Relaxed structures: AlN

In AlN, a fraction x of the Al atoms was replaced by In. Every composition used one cell of 8 atoms with 4 of these sites, and the atoms and the lattice relaxed.

AlInN2 (P-4m2), relaxed in vdW-DF-cx (SIESTA):
{"group": "P-4m2", "cell": {"a": 3.315, "c": 4.735}, "sites": [["Al", "1c", 0.5, 0.5, 0.5], ["In", "1a", 0, 0, 0], ["N", "2g", 0, 0.5, 0.2908]]}

InN (F-43m), relaxed in vdW-DF-cx (SIESTA):
{"group": "F-43m", "cell": {"a": 5.041}, "sites": [["In", "4a", 0, 0, 0], ["N", "4d", 0.25, 0.25, 0.75]]}
